Relaxed crystal structures

Ta5Ni2C3 (I4/mmm), relaxed in r2SCAN:
{"group": "I4/mmm", "cell": {"a": 3.148, "c": 25.159}, "sites": [["Ta", "2a", 0, 0, 0], ["Ta", "4e", 0, 0, 0.4099], ["Ta", "4e", 0, 0, 0.173], ["Ni", "4e", 0, 0, 0.2774], ["C", "2b", 0, 0, 0.5], ["C", "4e", 0, 0, 0.0869]]}

Ta4Ni2C3 (P4/mmm), relaxed in r2SCAN:
{"group": "P4/mmm", "cell": {"a": 3.158, "c": 10.699}, "sites": [["Ta", "1a", 0, 0, 0], ["Ta", "2h", 0.5, 0.5, 0.2121], ["Ta", "1d", 0.5, 0.5, 0.5], ["Ni", "2g", 0, 0, 0.3805], ["C", "1c", 0.5, 0.5, 0], ["C", "2g", 0, 0, 0.2027]]}

Ta3Mo2Ni2C3 (I4/mmm), relaxed in r2SCAN:
{"group": "I4/mmm", "cell": {"a": 3.117, "c": 24.801}, "sites": [["Ta", "2a", 0, 0, 0], ["Ta", "4e", 0, 0, 0.4083], ["Mo", "4e", 0, 0, 0.1723], ["Ni", "4e", 0, 0, 0.2767], ["C", "2b", 0, 0, 0.5], ["C", "4e", 0, 0, 0.0882]]}

Ta3Re2Ni2C3 (I4/mmm), relaxed in r2SCAN:
{"group": "I4/mmm", "cell": {"a": 3.105, "c": 24.504}, "sites": [["Ta", "2a", 0, 0, 0], ["Ta", "4e", 0, 0, 0.4059], ["Re", "4e", 0, 0, 0.1716], ["Ni", "4e", 0, 0, 0.2762], ["C", "2b", 0, 0, 0.5], ["C", "4e", 0, 0, 0.0883]]}

Ta4ReNiC4 (P4/nmm), relaxed in r2SCAN:
{"group": "P4/nmm", "origin": 2, "cell": {"a": 3.129, "c": 23.431}, "sites": [["Ta", "2c", 0.25, 0.25, 0.0496], ["Ta", "2c", 0.25, 0.25, 0.8569], ["Ta", "2c", 0.25, 0.25, 0.239], ["Ta", "2c", 0.25, 0.25, 0.6622], ["Re", "2c", 0.25, 0.25, 0.4185], ["Ni", "2c", 0.25, 0.25, 0.5274], ["C", "2c", 0.25, 0.25, 0.9528], ["C", "2c", 0.25, 0.25, 0.1442], ["C", "2c", 0.25, 0.25, 0.7592], ["C", "2c", 0.25, 0.25, 0.3317]]}

Ta5Re2Ni2C3 (I4/mmm), relaxed in r2SCAN:
{"group": "I4/mmm", "cell": {"a": 3.146, "c": 31.019}, "sites": [["Ta", "2a", 0, 0, 0], ["Ta", "4e", 0, 0, 0.4254], ["Ta", "4e", 0, 0, 0.3143], ["Re", "4e", 0, 0, 0.1365], ["Ni", "4e", 0, 0, 0.2294], ["C", "2b", 0, 0, 0.5], ["C", "4e", 0, 0, 0.0691]]}

Ta9Re2Ni2C7 (I4/mmm), relaxed in r2SCAN:
{"group": "I4/mmm", "cell": {"a": 3.156, "c": 48.709}, "sites": [["Ta", "2a", 0, 0, 0], ["Ta", "4e", 0, 0, 0.4554], ["Ta", "4e", 0, 0, 0.0923], ["Ta", "4e", 0, 0, 0.3618], ["Ta", "4e", 0, 0, 0.2907], ["Re", "4e", 0, 0, 0.1778], ["Ni", "4e", 0, 0, 0.2369], ["C", "2b", 0, 0, 0.5], ["C", "4e", 0, 0, 0.0462], ["C", "4e", 0, 0, 0.4082], ["C", "4e", 0, 0, 0.1355]]}

Ta9Ni2Os2C7 (I4/mmm), relaxed in r2SCAN:
{"group": "I4/mmm", "cell": {"a": 3.144, "c": 48.735}, "sites": [["Ta", "2a", 0, 0, 0], ["Ta", "4e", 0, 0, 0.4546], ["Ta", "4e", 0, 0, 0.0909], ["Ta", "4e", 0, 0, 0.3622], ["Ta", "4e", 0, 0, 0.2898], ["Os", "4e", 0, 0, 0.1785], ["Ni", "4e", 0, 0, 0.2373], ["C", "2b", 0, 0, 0.5], ["C", "4e", 0, 0, 0.0458], ["C", "4e", 0, 0, 0.4076], ["C", "4e", 0, 0, 0.1358]]}

Ta9Ni2Os4C5 (I4/mmm), relaxed in r2SCAN:
{"group": "I4/mmm", "cell": {"a": 3.141, "c": 52.699}, "sites": [["Ta", "2a", 0, 0, 0], ["Ta", "4e", 0, 0, 0.4588], ["Ta", "4e", 0, 0, 0.0851], ["Ta", "4e", 0, 0, 0.1519], ["Ta", "4e", 0, 0, 0.2136], ["Os", "4e", 0, 0, 0.3772], ["Os", "4e", 0, 0, 0.3173], ["Ni", "4e", 0, 0, 0.2619], ["C", "2b", 0, 0, 0.5], ["C", "4e", 0, 0, 0.0433], ["C", "4e", 0, 0, 0.4166]]}
